Relaxed structures: Fm-3m TiN(100) on Pm-3m LaAlO3(110)

9 cells of TiN(100) on 4 of LaAlO3(110), with [01-2] along [1-12]; the film is strained by +3.0% and −2.9% in the plane and +0.1% along its normal. The learned potential PET-MAD placed the film on the substrate, for up to three pairs of terminations. DFT then relaxed up to 6 Å on each side of the interface, with the rest of the substrate held and the rest of the film rigid, and the same atoms of each slab alone.

The interface (28 Al, 28 La, 54 N, 84 O and 54 Ti atoms), relaxed in r2SCAN+rVV10:
248
Lattice="7.5497 5.3384 0 -7.5497 5.3384 0 0 0 44.8" pbc="T T F"
O -5.662 4.324 7.085
O -1.887 4.324 7.085
O 1.888 4.324 7.085
O 5.663 4.324 7.085
O 0.001 2.529 7.985
La -3.774 5.275 8.05
La 0.001 5.275 8.05
La 3.776 5.275 8.05
O -3.774 7.867 7.985
O 0.001 7.867 7.985
O 3.776 7.867 7.985
La 0.001 10.614 8.05
Al -1.886 2.825 8.159
Al 1.889 2.825 8.159
Al -1.886 8.163 8.159
Al 1.889 8.163 8.159
O -5.661 6.617 9.294
O -1.886 6.617 9.294
O 1.889 6.617 9.294
O 5.664 6.617 9.294
O -1.887 3.895 9.611
O 1.887 3.895 9.611
O -1.887 9.234 9.611
O 1.888 9.234 9.611
O 0 0.019 10.769
La -0.002 2.647 10.795
Al -5.661 5.342 10.769
Al -1.887 5.342 10.769
Al 1.888 5.342 10.769
Al 5.663 5.342 10.769
O -3.775 5.357 10.769
O 0 5.357 10.769
O 3.775 5.357 10.769
La -3.777 7.985 10.795
La -0.002 7.986 10.795
La 3.773 7.986 10.795
O -1.887 1.38 12.063
O 1.888 1.38 12.063
O -1.887 6.718 12.063
O 1.888 6.718 12.063
O -5.66 4.064 12.177
O -1.885 4.064 12.177
O 1.889 4.064 12.177
O 5.664 4.064 12.177
La 0 0 13.445
O -3.775 2.669 13.445
Al -1.887 2.669 13.445
O 0 2.669 13.445
Al 1.887 2.669 13.445
O 3.775 2.669 13.445
La -3.775 5.338 13.445
La 0 5.338 13.445
La 3.775 5.338 13.445
Al -1.887 8.008 13.445
O 0 8.008 13.445
Al 1.887 8.008 13.445
O -1.887 1.335 14.78
O 1.887 1.335 14.78
O -5.662 4.004 14.78
O -1.887 4.004 14.78
O 1.887 4.004 14.78
O 5.662 4.004 14.78
O -1.887 6.673 14.78
O 1.887 6.673 14.78
O 0 0 16.114
La -3.775 2.669 16.114
La 0 2.669 16.114
La 3.775 2.669 16.114
Al -5.662 5.338 16.114
O -3.775 5.338 16.114
Al -1.887 5.338 16.114
O 0 5.338 16.114
Al 1.887 5.338 16.114
O 3.775 5.338 16.114
Al 5.662 5.338 16.114
La 0 8.008 16.114
O -1.887 1.335 17.449
O 1.887 1.335 17.449
O -5.662 4.004 17.449
O -1.887 4.004 17.449
O 1.887 4.004 17.449
O 5.662 4.004 17.449
O -1.887 6.673 17.449
O 1.887 6.673 17.449
La 0 0 18.784
O -3.775 2.669 18.784
Al -1.887 2.669 18.784
O 0 2.669 18.784
Al 1.887 2.669 18.784
O 3.775 2.669 18.784
La -3.775 5.338 18.784
La 0 5.338 18.784
La 3.775 5.338 18.784
Al -1.887 8.008 18.784
O 0 8.008 18.784
Al 1.887 8.008 18.784
O 1.906 4.081 20.047
O 5.646 4.044 20.07
O -5.65 4.065 20.061
O -1.903 4.055 20.081
O -1.895 1.375 20.161
O 1.896 1.395 20.191
O -1.899 6.714 20.174
O 1.899 6.733 20.187
La -3.759 2.668 21.445
La 3.762 2.661 21.431
Al 5.676 5.336 21.448
O 7.542 5.334 21.405
O 0.006 5.378 21.45
La 0.004 7.995 21.428
La -0.01 2.652 21.459
Al -5.687 5.335 21.478
Al -1.887 5.336 21.483
Al 1.899 5.345 21.468
O -3.793 5.367 21.509
O 3.795 5.373 21.49
O 1.853 3.884 22.597
O 1.889 9.209 22.643
O -1.875 3.896 22.681
O -1.845 9.264 22.675
O -1.808 1.325 22.916
O -1.885 6.588 22.917
O 1.74 1.236 22.973
O 1.92 6.616 22.956
Al -1.933 8.046 24.011
Al 1.914 2.852 24.057
O -3.841 7.793 24.055
Al 1.849 8.104 24.084
Al -1.835 2.816 24.18
La -3.836 5.285 24.184
La 0.042 5.332 24.191
La 7.487 5.335 24.248
La 3.908 5.426 24.212
O 0.067 2.7 24.346
O -0.033 7.819 24.268
O 3.776 7.948 24.32
O -5.797 4.235 25.136
O -1.901 4.416 25.141
O 2.017 4.463 25.094
O 5.432 3.985 25.204
N 1.063 0.964 27.017
N 4.373 5.699 27.045
N -2.279 6.894 27.014
N 1.895 7.454 27.035
Ti 4.919 3.631 27.104
N -3.951 4.52 27.129
Ti -1.851 4.747 27.132
N 0.196 5.105 27.07
Ti 2.301 5.25 27.136
Ti 1.53 9.572 27.136
N -1.47 2.715 27.16
Ti 0.597 2.975 27.223
N 2.789 3.265 27.213
Ti -0.187 7.232 27.237
Ti 3.976 7.764 27.206
N -0.54 9.26 27.198
Ti 6.48 6.041 27.257
Ti -4.378 6.634 27.293
N 0.643 3.012 29.216
N 4.866 3.611 29.211
N -1.861 4.804 29.223
Ti 0.229 5.099 29.229
N 2.315 5.383 29.208
Ti 4.388 5.67 29.229
N 6.51 5.995 29.233
N -4.377 6.581 29.239
Ti -2.272 6.879 29.241
N -0.182 7.176 29.215
Ti 1.914 7.453 29.218
N 3.994 7.755 29.205
N 1.505 9.542 29.228
Ti 1.068 0.933 29.256
Ti -1.474 2.735 29.27
Ti 2.772 3.327 29.279
Ti -3.954 4.504 29.255
Ti -0.588 9.263 29.271
Ti 0.648 3.026 31.317
Ti 4.858 3.619 31.331
Ti -1.862 4.798 31.329
Ti 2.326 5.388 31.318
Ti 6.524 5.988 31.329
Ti -4.376 6.575 31.331
Ti -0.189 7.17 31.309
Ti 4 7.772 31.316
Ti 1.492 9.542 31.331
N 1.075 0.946 31.372
N -1.45 2.725 31.376
N 2.752 3.315 31.379
N -3.961 4.503 31.371
N 0.232 5.095 31.361
N 4.425 5.69 31.362
N -2.282 6.877 31.366
N 1.91 7.467 31.359
N -0.603 9.25 31.378
N 0.654 3.02 33.446
N 4.848 3.614 33.446
N -1.863 4.8 33.446
N 2.332 5.393 33.446
N 6.526 5.986 33.446
N -4.379 6.579 33.446
N -0.185 7.173 33.446
N 4.009 7.766 33.446
N 1.493 9.545 33.446
Ti 1.071 0.946 33.474
Ti -1.445 2.726 33.474
Ti 2.749 3.319 33.474
Ti -3.962 4.505 33.474
Ti 0.232 5.098 33.474
Ti 4.427 5.691 33.474
Ti -2.284 6.878 33.474
Ti 1.91 7.471 33.474
Ti -0.606 9.25 33.474
N 1.073 0.943 35.574
N -1.443 2.723 35.574
Ti 0.652 3.02 35.555
N 2.751 3.316 35.574
Ti 4.846 3.613 35.555
N -3.96 4.502 35.574
Ti -1.864 4.8 35.555
N 0.235 5.095 35.574
Ti 2.33 5.393 35.555
N 4.429 5.689 35.574
Ti 6.524 5.986 35.555
Ti -4.381 6.579 35.555
N -2.282 6.875 35.574
Ti -0.187 7.172 35.555
N 1.912 7.468 35.574
Ti 4.008 7.766 35.555
N -0.604 9.248 35.574
Ti 1.491 9.545 35.555
Ti 1.073 0.944 37.554
Ti -1.443 2.723 37.554
Ti 2.751 3.316 37.554
Ti -3.96 4.503 37.554
Ti 0.235 5.096 37.554
Ti 4.429 5.689 37.554
Ti -2.282 6.875 37.554
Ti 1.912 7.468 37.554
Ti -0.604 9.248 37.554
N 0.655 3.021 37.732
N 4.849 3.614 37.732
N -1.862 4.801 37.732
N 2.333 5.394 37.732
N 6.527 5.987 37.732
N -4.378 6.58 37.732
N -0.184 7.173 37.732
N 4.01 7.766 37.732
N 1.494 9.546 37.732

The strained slab of Fm-3m TiN(100) alone (54 N and 54 Ti atoms), relaxed in r2SCAN+rVV10:
108
Lattice="7.5497 5.3384 0 -7.5497 5.3384 0 0 0 24" pbc="T T F"
N 1.016 0.782 6.672
N -1.5 2.562 6.672
N 2.693 3.155 6.672
N -4.017 4.341 6.672
N 0.177 4.934 6.672
N 4.371 5.528 6.672
N -2.339 6.714 6.672
N 1.855 7.307 6.672
N -0.662 9.086 6.672
Ti 0.596 2.858 6.844
Ti 4.791 3.451 6.844
Ti -1.92 4.638 6.844
Ti 2.274 5.231 6.844
Ti 6.468 5.824 6.844
Ti -4.437 6.418 6.844
Ti -0.243 7.011 6.844
Ti 3.952 7.603 6.844
Ti 1.436 9.383 6.844
N 0.597 2.858 8.819
N 4.791 3.451 8.819
N -1.92 4.638 8.819
N 2.274 5.231 8.819
N 6.469 5.824 8.819
N -4.436 6.417 8.819
N -0.242 7.01 8.819
N 3.952 7.603 8.819
N 1.435 9.383 8.819
Ti 1.016 0.782 8.863
Ti -1.5 2.562 8.863
Ti 2.694 3.155 8.863
Ti -4.017 4.341 8.863
Ti 0.177 4.934 8.863
Ti 4.372 5.528 8.863
Ti -2.339 6.714 8.863
Ti 1.855 7.307 8.863
Ti -0.662 9.086 8.863
Ti 0.597 2.858 10.915
Ti 4.791 3.451 10.915
Ti -1.919 4.638 10.915
Ti 2.275 5.231 10.915
Ti 6.469 5.824 10.915
Ti -4.436 6.417 10.915
Ti -0.242 7.01 10.915
Ti 3.953 7.603 10.915
Ti 1.436 9.383 10.915
N 1.016 0.782 10.972
N -1.5 2.562 10.972
N 2.694 3.155 10.972
N -4.016 4.341 10.973
N 0.178 4.934 10.972
N 4.372 5.527 10.973
N -2.339 6.714 10.973
N 1.855 7.307 10.972
N -0.661 9.086 10.972
N 0.598 2.858 13.043
N 4.792 3.451 13.043
N -1.918 4.637 13.043
N 2.276 5.23 13.043
N 6.47 5.824 13.043
N -4.435 6.417 13.043
N -0.241 7.01 13.043
N 3.954 7.603 13.043
N 1.437 9.383 13.043
Ti 1.016 0.783 13.071
Ti -1.501 2.563 13.071
Ti 2.693 3.156 13.071
Ti -4.018 4.342 13.071
Ti 0.177 4.935 13.071
Ti 4.371 5.529 13.071
Ti -2.34 6.715 13.071
Ti 1.854 7.308 13.071
Ti -0.662 9.088 13.071
N 1.018 0.781 15.171
N -1.499 2.56 15.171
Ti 0.596 2.857 15.152
N 2.695 3.153 15.171
Ti 4.791 3.451 15.152
N -4.016 4.34 15.171
Ti -1.92 4.637 15.152
N 0.179 4.933 15.171
Ti 2.274 5.23 15.152
N 4.373 5.526 15.171
Ti 6.468 5.823 15.152
Ti -4.437 6.416 15.152
N -2.338 6.712 15.171
Ti -0.242 7.01 15.152
N 1.856 7.306 15.171
Ti 3.952 7.603 15.152
N -0.66 9.085 15.171
Ti 1.435 9.382 15.152
Ti 1.018 0.781 17.151
Ti -1.499 2.56 17.151
Ti 2.695 3.154 17.151
Ti -4.016 4.34 17.151
Ti 0.179 4.933 17.151
Ti 4.373 5.526 17.151
Ti -2.338 6.713 17.151
Ti 1.857 7.306 17.151
Ti -0.66 9.085 17.151
N 0.599 2.858 17.329
N 4.793 3.451 17.329
N -1.918 4.638 17.329
N 2.277 5.231 17.329
N 6.471 5.824 17.329
N -4.434 6.417 17.329
N -0.24 7.01 17.329
N 3.954 7.604 17.329
N 1.438 9.383 17.329
